Relaxed structures from a DFT study of an adlayer of CH on Si-terminated PtSi(011) (axes b < a < c)

They can include metastable forms and reference structures, such as a clean host or a free molecule. Learned potentials proposed many of the starting structures, and made any amorphous part.

A slab (C8H8Pt48Si48), relaxed in rev-vdW-DF2 with the first 48 atoms held:
112
Lattice="13.2958 0 0 -5.9615 11.8844 0 0 0 25" pbc="T T F"
Si 6.135 1.099 6
Si 12.101 1.52 6
Si 1.321 4.07 6
Si 7.286 4.491 6
Si -3.494 7.041 6
Si 2.472 7.462 6
Si 4.988 10.012 6
Si -2.342 10.433 6
Pt 3.877 0.831 6.859
Pt 8.06 2.352 6.859
Pt -0.938 3.802 6.859
Pt 3.245 5.323 6.859
Pt 7.544 6.773 6.859
Pt -1.569 8.294 6.859
Pt 2.729 9.744 6.859
Pt 6.912 11.265 6.859
Pt 10.164 0.376 7.21
Pt 1.167 1.826 7.21
Pt 5.35 3.347 7.21
Pt 9.648 4.797 7.21
Pt 0.535 6.318 7.21
Pt 4.834 7.768 7.21
Pt -4.279 9.289 7.21
Pt 0.019 10.739 7.21
Si 7.906 0.108 8.069
Si 10.422 2.658 8.069
Si 3.091 3.079 8.069
Si 5.607 5.629 8.069
Si -1.723 6.051 8.069
Si 0.793 8.601 8.069
Si 6.758 9.022 8.069
Si -4.021 11.572 8.069
Si 4.608 0.151 9.099
Si 7.124 2.701 9.099
Si -0.206 3.122 9.099
Si 2.31 5.672 9.099
Si 8.275 6.093 9.099
Si -2.505 8.643 9.099
Si 3.461 9.065 9.099
Si 5.977 11.615 9.099
Pt 0.567 0.984 9.958
Pt 4.866 2.433 9.958
Pt 9.049 3.955 9.958
Pt 0.051 5.405 9.958
Pt 4.234 6.926 9.958
Pt 8.533 8.376 9.958
Pt -0.58 9.897 9.958
Pt 3.719 11.347 9.958
Pt 6.953 0.454 10.337
Pt 11.184 1.953 10.27
Pt 2.139 3.425 10.336
Pt 6.369 4.924 10.27
Pt -2.675 6.396 10.337
Pt 1.555 7.895 10.269
Pt 5.806 9.367 10.337
Pt -3.259 10.866 10.269
Si 8.947 1.693 11.044
Si 4.132 4.665 11.044
Si -0.683 7.637 11.043
Si 7.799 10.607 11.043
Si 2.877 1.264 11.185
Si -1.938 4.235 11.186
Si 6.543 7.206 11.187
Si 1.73 10.177 11.186
Si 5.448 1.601 12.243
Si 0.633 4.573 12.243
Si 9.114 7.542 12.241
Si 4.3 10.513 12.242
Si -0.387 1.237 12.28
Si 8.094 4.208 12.28
Si 3.28 7.179 12.28
Si -1.534 10.15 12.28
Pt 10.641 0.987 12.9
Pt 5.826 3.959 12.9
Pt 1.011 6.93 12.9
Pt -3.803 9.9 12.9
Pt 7.792 1.876 13.07
Pt 1.471 2.432 13.082
Pt 2.978 4.847 13.07
Pt 9.954 5.403 13.08
Pt -1.837 7.819 13.07
Pt 5.139 8.374 13.081
Pt 6.645 10.789 13.07
Pt 0.324 11.346 13.081
Pt 3.554 0.556 13.399
Pt -1.259 3.526 13.4
Pt 7.222 6.496 13.399
Pt 2.407 9.468 13.399
Si 3.856 2.821 14.12
Si -0.958 5.792 14.12
Si 7.523 8.761 14.12
Si 2.708 11.732 14.12
Si 9.55 2.411 14.563
Si 4.735 5.383 14.563
Si -0.08 8.354 14.563
Si -4.894 11.324 14.563
C 1.866 1.054 14.699
C 10.349 4.026 14.698
C 5.535 6.997 14.699
C 0.719 9.968 14.699
C 9.927 0.71 15.156
C 5.113 3.682 15.157
C 0.298 6.654 15.158
C -4.517 9.623 15.157
H 2.028 1.538 15.667
H 10.511 4.509 15.666
H 5.698 7.48 15.668
H 0.883 10.452 15.668
H 10.671 0.314 15.854
H 5.858 3.285 15.854
H 1.043 6.257 15.855
H -3.773 9.227 15.854

A slab (C8H8Pt48Si48), relaxed in rev-vdW-DF2 with the first 48 atoms held:
112
Lattice="13.2958 0 0 -5.9615 11.8844 0 0 0 25" pbc="T T F"
Si 6.135 1.099 6
Si 12.101 1.52 6
Si 1.321 4.07 6
Si 7.286 4.491 6
Si -3.494 7.041 6
Si 2.472 7.462 6
Si 4.988 10.012 6
Si -2.342 10.433 6
Pt 3.877 0.831 6.859
Pt 8.06 2.352 6.859
Pt -0.938 3.802 6.859
Pt 3.245 5.323 6.859
Pt 7.544 6.773 6.859
Pt -1.569 8.294 6.859
Pt 2.729 9.744 6.859
Pt 6.912 11.265 6.859
Pt 10.164 0.376 7.21
Pt 1.167 1.826 7.21
Pt 5.35 3.347 7.21
Pt 9.648 4.797 7.21
Pt 0.535 6.318 7.21
Pt 4.834 7.768 7.21
Pt -4.279 9.289 7.21
Pt 0.019 10.739 7.21
Si 7.906 0.108 8.069
Si 10.422 2.658 8.069
Si 3.091 3.079 8.069
Si 5.607 5.629 8.069
Si -1.723 6.051 8.069
Si 0.793 8.601 8.069
Si 6.758 9.022 8.069
Si -4.021 11.572 8.069
Si 4.608 0.151 9.099
Si 7.124 2.701 9.099
Si -0.206 3.122 9.099
Si 2.31 5.672 9.099
Si 8.275 6.093 9.099
Si -2.505 8.643 9.099
Si 3.461 9.065 9.099
Si 5.977 11.615 9.099
Pt 0.567 0.984 9.958
Pt 4.866 2.433 9.958
Pt 9.049 3.955 9.958
Pt 0.051 5.405 9.958
Pt 4.234 6.926 9.958
Pt 8.533 8.376 9.958
Pt -0.58 9.897 9.958
Pt 3.719 11.347 9.958
Pt 6.951 0.495 10.213
Pt 6.348 4.939 10.249
Pt 5.812 9.401 10.212
Pt 11.207 1.971 10.322
Pt 2.139 3.398 10.326
Pt -2.674 6.377 10.346
Pt 1.534 7.915 10.256
Pt -3.251 10.86 10.302
Si 8.956 1.672 11.033
Si 4.064 4.694 11.117
Si 6.567 7.235 11.12
Si -0.748 7.667 11.132
Si 1.681 10.222 11.11
Si 7.806 10.575 11.061
Si 2.829 1.255 11.229
Si -1.916 4.242 11.235
Si 5.352 1.638 12.245
Si -0.467 1.244 12.314
Si 8.129 4.185 12.27
Si 0.722 4.508 12.266
Si 3.296 7.148 12.319
Si 9.197 7.489 12.308
Si 4.209 10.52 12.271
Si -1.634 10.184 12.371
Pt 5.763 3.955 12.82
Pt 0.956 6.838 12.799
Pt 5.213 8.402 12.835
Pt 0.296 11.411 12.849
Pt 10.501 0.937 12.923
Pt -3.911 9.82 12.937
Pt 7.712 1.9 12.959
Pt 6.551 10.828 12.981
Pt 1.441 2.368 13.148
Pt 10.038 5.317 13.162
Pt 7.282 6.379 13.193
Pt 2.356 9.337 13.164
Pt 3.062 4.93 13.275
Pt -1.768 7.938 13.274
Pt 3.514 0.556 13.449
Pt -1.218 3.512 13.448
Si -0.902 5.86 14.222
Si 3.928 2.888 14.252
Si 2.014 11.328 14.535
Si 9.349 2.243 14.574
Si 6.88 8.376 14.551
Si 0.271 8.482 14.648
Si -5.086 11.16 14.575
C 1.796 0.856 14.703
C 10.322 3.8 14.696
Si 5.109 5.529 14.663
C 9.559 0.434 14.98
C 8.443 9.367 15.013
C 5.352 3.721 15.098
C 0.526 6.669 15.069
C 6.362 6.751 15.341
C 1.508 9.708 15.345
H 1.328 6.192 15.647
H 1.97 1.327 15.676
H 6.167 3.257 15.668
H 10.527 4.241 15.678
H -4.103 8.947 15.699
H 4.345 11.877 15.657
H 6.946 6.318 16.172
H 2.119 9.271 16.153

A slab (C12H12Pt48Si48), relaxed in rev-vdW-DF2 with the first 48 atoms held:
120
Lattice="13.2958 0 0 -5.9615 11.8844 0 0 0 25" pbc="T T F"
Si 6.135 1.099 6
Si 12.101 1.52 6
Si 1.321 4.07 6
Si 7.286 4.491 6
Si -3.494 7.041 6
Si 2.472 7.462 6
Si 4.988 10.012 6
Si -2.342 10.433 6
Pt 3.877 0.831 6.859
Pt 8.06 2.352 6.859
Pt -0.938 3.802 6.859
Pt 3.245 5.323 6.859
Pt 7.544 6.773 6.859
Pt -1.569 8.294 6.859
Pt 2.729 9.744 6.859
Pt 6.912 11.265 6.859
Pt 10.164 0.376 7.21
Pt 1.167 1.826 7.21
Pt 5.35 3.347 7.21
Pt 9.648 4.797 7.21
Pt 0.535 6.318 7.21
Pt 4.834 7.768 7.21
Pt -4.279 9.289 7.21
Pt 0.019 10.739 7.21
Si 7.906 0.108 8.069
Si 10.422 2.658 8.069
Si 3.091 3.079 8.069
Si 5.607 5.629 8.069
Si -1.723 6.051 8.069
Si 0.793 8.601 8.069
Si 6.758 9.022 8.069
Si -4.021 11.572 8.069
Si 4.608 0.151 9.099
Si 7.124 2.701 9.099
Si -0.206 3.122 9.099
Si 2.31 5.672 9.099
Si 8.275 6.093 9.099
Si -2.505 8.643 9.099
Si 3.461 9.065 9.099
Si 5.977 11.615 9.099
Pt 0.567 0.984 9.958
Pt 4.866 2.433 9.958
Pt 9.049 3.955 9.958
Pt 0.051 5.405 9.958
Pt 4.234 6.926 9.958
Pt 8.533 8.376 9.958
Pt -0.58 9.897 9.958
Pt 3.719 11.347 9.958
Pt 6.961 0.493 10.211
Pt 1.5 7.902 10.245
Pt -3.225 10.885 10.167
Pt 11.163 1.965 10.314
Pt 2.14 3.374 10.309
Pt 6.342 4.918 10.255
Pt 5.795 9.336 10.3
Pt -2.652 6.414 10.372
Si 7.83 10.57 10.978
Si 8.918 1.698 11.118
Si 4.076 4.675 11.129
Si 1.699 10.194 11.085
Si 2.834 1.218 11.248
Si -1.968 4.234 11.23
Si 6.583 7.183 11.158
Si -0.804 7.818 11.216
Si 5.302 1.638 12.227
Si 0.605 4.54 12.201
Si 4.234 10.442 12.243
Si -0.472 1.154 12.294
Si 8.053 4.084 12.265
Si 3.189 7.031 12.251
Si 9.154 7.593 12.307
Pt 0.15 11.288 12.666
Pt 0.855 6.899 12.801
Pt -3.794 9.909 12.796
Pt 10.553 0.86 12.907
Pt 5.738 3.932 12.855
Pt 6.582 10.678 12.888
Pt 5.129 8.223 12.998
Pt 7.672 1.788 13.088
Pt 9.93 5.212 13.135
Pt 1.379 2.377 13.173
Pt 2.882 4.811 13.19
Pt 2.341 9.372 13.195
Pt 7.363 6.446 13.267
Pt -1.964 7.736 13.293
Pt -1.251 3.523 13.447
Pt 3.49 0.569 13.531
Si -1.604 10.2 13.718
C 4.015 6.475 14.099
Si -0.906 5.829 14.262
C 6.975 0.255 14.395
Si -5.036 11.004 14.492
C 1.675 0.803 14.646
Si 9.412 2.126 14.598
Si 4.04 2.675 14.663
C 2.419 3.507 14.731
C 10.287 3.741 14.674
Si 5.485 5.594 14.808
H 3.381 6.979 14.841
Si 6.83 8.368 14.784
Si 2.442 11.102 14.89
Si 0.666 8.403 15.018
C -1.101 8.968 14.96
C 9.885 0.377 15.05
H 6.209 0.517 15.136
C 5.461 3.768 15.085
C 0.605 6.555 15.056
H 6.369 3.332 15.524
H 1.401 5.926 15.468
H 10.763 0.093 15.644
H 1.787 1.255 15.639
H 1.779 3.751 15.584
H 10.444 4.237 15.639
C 6.695 6.713 15.569
C 2.111 9.409 15.558
C 7.65 9.751 15.642
H -1.695 8.793 15.867
H 2.945 8.867 16.027
H 7.421 6.375 16.318
H 7.592 9.816 16.737

A slab (C12H12Pt48Si48), relaxed in rev-vdW-DF2 with the first 48 atoms held:
120
Lattice="13.2958 0 0 -5.9615 11.8844 0 0 0 25" pbc="T T F"
Si 6.135 1.099 6
Si 12.101 1.52 6
Si 1.321 4.07 6
Si 7.286 4.491 6
Si -3.494 7.041 6
Si 2.472 7.462 6
Si 4.988 10.012 6
Si -2.342 10.433 6
Pt 3.877 0.831 6.859
Pt 8.06 2.352 6.859
Pt -0.938 3.802 6.859
Pt 3.245 5.323 6.859
Pt 7.544 6.773 6.859
Pt -1.569 8.294 6.859
Pt 2.729 9.744 6.859
Pt 6.912 11.265 6.859
Pt 10.164 0.376 7.21
Pt 1.167 1.826 7.21
Pt 5.35 3.347 7.21
Pt 9.648 4.797 7.21
Pt 0.535 6.318 7.21
Pt 4.834 7.768 7.21
Pt -4.279 9.289 7.21
Pt 0.019 10.739 7.21
Si 7.906 0.108 8.069
Si 10.422 2.658 8.069
Si 3.091 3.079 8.069
Si 5.607 5.629 8.069
Si -1.723 6.051 8.069
Si 0.793 8.601 8.069
Si 6.758 9.022 8.069
Si -4.021 11.572 8.069
Si 4.608 0.151 9.099
Si 7.124 2.701 9.099
Si -0.206 3.122 9.099
Si 2.31 5.672 9.099
Si 8.275 6.093 9.099
Si -2.505 8.643 9.099
Si 3.461 9.065 9.099
Si 5.977 11.615 9.099
Pt 0.567 0.984 9.958
Pt 4.866 2.433 9.958
Pt 9.049 3.955 9.958
Pt 0.051 5.405 9.958
Pt 4.234 6.926 9.958
Pt 8.533 8.376 9.958
Pt -0.58 9.897 9.958
Pt 3.719 11.347 9.958
Pt 6.934 0.502 10.22
Pt 6.344 4.911 10.249
Pt -3.227 10.886 10.167
Pt 11.2 1.979 10.292
Pt 2.148 3.371 10.306
Pt -2.656 6.385 10.318
Pt 1.479 7.914 10.3
Pt 5.798 9.341 10.302
Si 8.958 1.665 11.022
Si 7.828 10.573 11
Si 4.079 4.676 11.121
Si 6.563 7.185 11.145
Si 1.623 10.229 11.108
Si -0.825 7.816 11.239
Si 2.868 1.216 11.252
Si -1.945 4.247 11.279
Si 0.601 4.532 12.214
Si 3.152 7.059 12.237
Si 4.239 10.445 12.235
Si -0.459 1.167 12.311
Si 5.346 1.649 12.258
Si 8.054 4.209 12.273
Si 9.146 7.658 12.284
Pt -3.765 9.962 12.797
Pt 10.536 0.88 12.864
Pt 7.71 1.892 12.93
Pt 5.736 3.958 12.87
Pt 0.801 6.843 12.889
Pt 6.579 10.705 12.916
Pt 0.353 11.404 12.869
Pt 5.109 8.237 13.007
Pt 1.451 2.372 13.123
Pt 2.35 9.312 13.136
Pt 2.909 4.854 13.184
Pt 9.965 5.311 13.187
Pt 7.347 6.494 13.252
Pt -1.974 7.804 13.321
Pt 3.563 0.575 13.545
Pt -1.208 3.46 13.488
Si -1.494 10.216 13.636
C 4.046 6.509 14.107
Si 9.377 2.202 14.502
Si -5 11.041 14.488
C 1.732 0.826 14.634
Si -0.654 5.569 14.616
Si 2.112 11.301 14.555
Si 4.093 2.698 14.658
C 2.463 3.517 14.699
C 10.312 3.761 14.661
Si 5.511 5.627 14.822
C -2.298 6.363 14.755
H 3.41 7.015 14.845
Si 6.833 8.408 14.779
C 9.648 0.419 14.922
Si 0.65 8.46 15.018
C -1.119 9.006 14.953
C 5.496 3.8 15.111
C 0.767 6.617 15.16
H 6.407 3.369 15.547
H 1.805 3.732 15.546
H 1.694 6.135 15.48
C 1.961 9.671 15.452
H 10.403 0.002 15.605
H 1.83 1.294 15.62
C 6.714 6.761 15.578
C 7.649 9.8 15.631
H 10.476 4.182 15.658
H -2.881 6.605 15.65
H -1.712 8.916 15.872
H 2.813 9.349 16.07
H 7.445 6.434 16.326
H 7.525 9.904 16.718

A slab (C13H13Pt48Si48), relaxed in rev-vdW-DF2 with the first 48 atoms held:
122
Lattice="13.2958 0 0 -5.9615 11.8844 0 0 0 25" pbc="T T F"
Si 6.135 1.099 6
Si 12.101 1.52 6
Si 1.321 4.07 6
Si 7.286 4.491 6
Si -3.494 7.041 6
Si 2.472 7.462 6
Si 4.988 10.012 6
Si -2.342 10.433 6
Pt 3.877 0.831 6.859
Pt 8.06 2.352 6.859
Pt -0.938 3.802 6.859
Pt 3.245 5.323 6.859
Pt 7.544 6.773 6.859
Pt -1.569 8.294 6.859
Pt 2.729 9.744 6.859
Pt 6.912 11.265 6.859
Pt 10.164 0.376 7.21
Pt 1.167 1.826 7.21
Pt 5.35 3.347 7.21
Pt 9.648 4.797 7.21
Pt 0.535 6.318 7.21
Pt 4.834 7.768 7.21
Pt -4.279 9.289 7.21
Pt 0.019 10.739 7.21
Si 7.906 0.108 8.069
Si 10.422 2.658 8.069
Si 3.091 3.079 8.069
Si 5.607 5.629 8.069
Si -1.723 6.051 8.069
Si 0.793 8.601 8.069
Si 6.758 9.022 8.069
Si -4.021 11.572 8.069
Si 4.608 0.151 9.099
Si 7.124 2.701 9.099
Si -0.206 3.122 9.099
Si 2.31 5.672 9.099
Si 8.275 6.093 9.099
Si -2.505 8.643 9.099
Si 3.461 9.065 9.099
Si 5.977 11.615 9.099
Pt 0.567 0.984 9.958
Pt 4.866 2.433 9.958
Pt 9.049 3.955 9.958
Pt 0.051 5.405 9.958
Pt 4.234 6.926 9.958
Pt 8.533 8.376 9.958
Pt -0.58 9.897 9.958
Pt 3.719 11.347 9.958
Pt 6.964 0.492 10.21
Pt -3.226 10.885 10.169
Pt 11.162 1.973 10.305
Pt 2.142 3.376 10.306
Pt 6.351 4.917 10.26
Pt -2.659 6.384 10.317
Pt 1.475 7.897 10.274
Pt 5.791 9.341 10.297
Si 7.83 10.568 10.982
Si 8.913 1.71 11.113
Si 4.077 4.681 11.118
Si 6.564 7.191 11.143
Si 1.696 10.19 11.082
Si 2.845 1.217 11.246
Si -1.964 4.243 11.277
Si -0.835 7.823 11.253
Si 5.305 1.635 12.221
Si 0.59 4.534 12.206
Si 3.14 7.049 12.241
Si 4.228 10.446 12.24
Si -0.463 1.141 12.288
Si 8.061 4.095 12.284
Si 9.143 7.617 12.287
Pt 0.174 11.301 12.674
Pt -3.794 9.925 12.795
Pt 10.56 0.863 12.888
Pt 5.73 3.927 12.853
Pt 0.805 6.864 12.871
Pt 6.578 10.668 12.893
Pt 5.098 8.224 12.993
Pt 7.674 1.799 13.087
Pt 1.416 2.358 13.124
Pt 2.886 4.826 13.17
Pt 9.93 5.275 13.21
Pt 7.332 6.455 13.239
Pt 2.335 9.374 13.197
Pt -1.976 7.783 13.356
Pt 3.512 0.547 13.533
Pt -1.22 3.463 13.477
Si -1.567 10.184 13.699
C 4.021 6.482 14.087
C 6.993 0.269 14.403
Si -5.035 11.006 14.492
C 1.69 0.801 14.626
Si 9.421 2.125 14.582
Si 4.059 2.669 14.648
Si -0.694 5.564 14.596
C 2.436 3.499 14.694
C 10.322 3.717 14.683
Si 5.487 5.599 14.799
C -2.34 6.335 14.781
H 3.39 6.986 14.83
Si 6.824 8.379 14.765
Si 2.459 11.115 14.891
C 9.904 0.383 15.04
Si 0.685 8.412 15.039
C -1.084 8.994 15.002
H 6.227 0.529 15.147
C 5.468 3.773 15.086
C 0.752 6.568 15.135
H 1.669 6.061 15.447
H 6.379 3.343 15.523
H 1.782 3.722 15.543
H 10.784 0.104 15.63
H 1.79 1.271 15.612
C 6.694 6.726 15.556
C 2.13 9.428 15.559
C 7.658 9.747 15.639
H 10.5 4.154 15.671
H -2.919 6.58 15.678
H -1.665 8.867 15.926
H 2.964 8.884 16.024
H 7.426 6.39 16.301
H 7.607 9.801 16.735

A slab (C13H13Pt48Si48), relaxed in rev-vdW-DF2 with the first 48 atoms held:
122
Lattice="13.2958 0 0 -5.9615 11.8844 0 0 0 25" pbc="T T F"
Si 6.135 1.099 6
Si 12.101 1.52 6
Si 1.321 4.07 6
Si 7.286 4.491 6
Si -3.494 7.041 6
Si 2.472 7.462 6
Si 4.988 10.012 6
Si -2.342 10.433 6
Pt 3.877 0.831 6.859
Pt 8.06 2.352 6.859
Pt -0.938 3.802 6.859
Pt 3.245 5.323 6.859
Pt 7.544 6.773 6.859
Pt -1.569 8.294 6.859
Pt 2.729 9.744 6.859
Pt 6.912 11.265 6.859
Pt 10.164 0.376 7.21
Pt 1.167 1.826 7.21
Pt 5.35 3.347 7.21
Pt 9.648 4.797 7.21
Pt 0.535 6.318 7.21
Pt 4.834 7.768 7.21
Pt -4.279 9.289 7.21
Pt 0.019 10.739 7.21
Si 7.906 0.108 8.069
Si 10.422 2.658 8.069
Si 3.091 3.079 8.069
Si 5.607 5.629 8.069
Si -1.723 6.051 8.069
Si 0.793 8.601 8.069
Si 6.758 9.022 8.069
Si -4.021 11.572 8.069
Si 4.608 0.151 9.099
Si 7.124 2.701 9.099
Si -0.206 3.122 9.099
Si 2.31 5.672 9.099
Si 8.275 6.093 9.099
Si -2.505 8.643 9.099
Si 3.461 9.065 9.099
Si 5.977 11.615 9.099
Pt 0.567 0.984 9.958
Pt 4.866 2.433 9.958
Pt 9.049 3.955 9.958
Pt 0.051 5.405 9.958
Pt 4.234 6.926 9.958
Pt 8.533 8.376 9.958
Pt -0.58 9.897 9.958
Pt 3.719 11.347 9.958
Pt 6.965 0.48 10.216
Pt 6.332 4.911 10.245
Pt -3.222 10.883 10.164
Pt 11.148 1.96 10.289
Pt 2.145 3.376 10.311
Pt 1.484 7.897 10.278
Pt 5.789 9.335 10.296
Pt -2.646 6.437 10.362
Si 7.825 10.568 10.977
Si -1.981 4.26 11.143
Si 4.055 4.695 11.117
Si 6.563 7.19 11.138
Si 1.685 10.191 11.112
Si 2.888 1.208 11.232
Si 8.896 1.698 11.152
Si -0.799 7.821 11.275
Si 5.37 1.648 12.229
Si 0.61 4.552 12.193
Si 3.124 7.063 12.242
Si -0.464 1.103 12.271
Si 8.016 4.085 12.264
Si 9.153 7.587 12.339
Si 4.21 10.456 12.253
Pt 5.69 3.95 12.848
Pt -3.751 9.9 12.757
Pt 0.233 11.356 12.778
Pt 10.51 0.861 12.873
Pt 0.815 6.877 12.885
Pt 6.575 10.644 12.891
Pt 5.076 8.226 13.009
Pt 1.469 2.316 13.072
Pt 9.898 5.199 13.114
Pt 7.687 1.856 13.151
Pt -1.199 3.395 13.183
Pt 2.868 4.832 13.177
Pt 7.319 6.463 13.239
Pt 2.344 9.428 13.249
Pt -1.979 7.56 13.327
Pt 3.569 0.532 13.518
Si -1.539 10.119 13.635
C 3.985 6.483 14.105
C 8.86 3.463 14.171
C 7.025 0.391 14.522
Si -4.997 10.968 14.455
C 1.726 0.763 14.583
Si 4.04 2.667 14.634
C 2.406 3.47 14.669
Si -1.334 5.401 14.69
Si 10.274 2.444 14.814
Si 5.455 5.607 14.818
H 3.344 6.977 14.848
Si 6.813 8.372 14.77
H 8.241 3.969 14.924
C -1.168 8.883 14.911
Si 2.467 11.18 14.944
C 10.005 0.493 15.016
C 0.348 6.345 15.037
Si 0.568 8.245 15.029
C 5.428 3.782 15.092
H 6.243 0.616 15.258
C -1.651 3.614 15.42
H 1.168 5.727 15.432
H 10.887 0.015 15.476
H 6.332 3.337 15.527
H 1.727 3.656 15.506
C 2.026 9.37 15.509
H 1.813 1.237 15.569
C 6.681 6.72 15.562
C 7.659 9.747 15.621
H -1.805 8.785 15.799
H 2.86 8.833 15.988
H -0.854 3.196 16.055
H 7.413 6.387 16.307
H 7.583 9.832 16.713

A slab (C13H13Pt48Si48), relaxed in rev-vdW-DF2 with the first 48 atoms held:
122
Lattice="13.2958 0 0 -5.9615 11.8844 0 0 0 25" pbc="T T F"
Si 6.135 1.099 6
Si 12.101 1.52 6
Si 1.321 4.07 6
Si 7.286 4.491 6
Si -3.494 7.041 6
Si 2.472 7.462 6
Si 4.988 10.012 6
Si -2.342 10.433 6
Pt 3.877 0.831 6.859
Pt 8.06 2.352 6.859
Pt -0.938 3.802 6.859
Pt 3.245 5.323 6.859
Pt 7.544 6.773 6.859
Pt -1.569 8.294 6.859
Pt 2.729 9.744 6.859
Pt 6.912 11.265 6.859
Pt 10.164 0.376 7.21
Pt 1.167 1.826 7.21
Pt 5.35 3.347 7.21
Pt 9.648 4.797 7.21
Pt 0.535 6.318 7.21
Pt 4.834 7.768 7.21
Pt -4.279 9.289 7.21
Pt 0.019 10.739 7.21
Si 7.906 0.108 8.069
Si 10.422 2.658 8.069
Si 3.091 3.079 8.069
Si 5.607 5.629 8.069
Si -1.723 6.051 8.069
Si 0.793 8.601 8.069
Si 6.758 9.022 8.069
Si -4.021 11.572 8.069
Si 4.608 0.151 9.099
Si 7.124 2.701 9.099
Si -0.206 3.122 9.099
Si 2.31 5.672 9.099
Si 8.275 6.093 9.099
Si -2.505 8.643 9.099
Si 3.461 9.065 9.099
Si 5.977 11.615 9.099
Pt 0.567 0.984 9.958
Pt 4.866 2.433 9.958
Pt 9.049 3.955 9.958
Pt 0.051 5.405 9.958
Pt 4.234 6.926 9.958
Pt 8.533 8.376 9.958
Pt -0.58 9.897 9.958
Pt 3.719 11.347 9.958
Pt 6.962 0.476 10.204
Pt -3.222 10.887 10.169
Pt 11.158 1.984 10.271
Pt 2.139 3.376 10.305
Pt 6.325 4.909 10.254
Pt -2.641 6.387 10.34
Pt 1.477 7.902 10.278
Pt 5.785 9.341 10.297
Si 7.832 10.569 10.978
Si 8.885 1.712 11.141
Si 4.049 4.694 11.122
Si 6.548 7.194 11.128
Si 1.675 10.194 11.111
Si 2.888 1.216 11.241
Si -1.948 4.229 11.276
Si -0.821 7.828 11.271
Si 5.384 1.671 12.231
Si 7.984 4.127 12.244
Si 0.591 4.538 12.213
Si 3.125 7.074 12.244
Si 4.226 10.428 12.228
Si -0.426 1.116 12.278
Si 9.131 7.626 12.288
Pt 10.555 0.836 12.789
Pt -3.748 9.925 12.778
Pt 0.265 11.4 12.785
Pt 5.686 3.967 12.868
Pt 0.808 6.868 12.878
Pt 6.595 10.649 12.898
Pt 5.071 8.242 13.018
Pt 1.474 2.342 13.091
Pt 9.879 5.226 13.126
Pt 7.707 1.909 13.171
Pt 2.875 4.846 13.186
Pt 7.307 6.49 13.227
Pt 2.339 9.424 13.238
Pt -1.193 3.389 13.444
Pt -2.006 7.675 13.366
Pt 3.584 0.554 13.526
Si -1.511 10.152 13.619
C 4 6.508 14.108
C 8.872 3.487 14.241
C 7.038 0.432 14.535
Si -4.993 10.997 14.476
C 1.742 0.788 14.594
Si 10.247 2.299 14.645
Si 4.051 2.689 14.648
Si -0.786 5.484 14.624
C 2.42 3.494 14.688
Si 5.467 5.633 14.826
C -2.449 6.193 14.785
H 3.36 7.004 14.849
Si 6.837 8.41 14.766
C -1.102 8.96 14.937
Si 2.472 11.202 14.917
C 10.001 0.413 14.953
H 8.273 3.967 15.023
Si 0.668 8.397 15.033
C 5.431 3.811 15.118
C 0.677 6.531 15.116
H 6.26 0.653 15.275
H 1.58 6.006 15.445
H 4.931 11.847 15.42
H 1.745 3.688 15.527
H 1.83 1.263 15.579
H 6.336 3.367 15.552
C 6.703 6.75 15.55
C 2.099 9.47 15.551
C 7.711 9.752 15.641
H -3.059 6.411 15.668
H -1.7 8.888 15.855
H 2.932 8.934 16.03
H 7.435 6.415 16.296
H 7.702 9.793 16.738
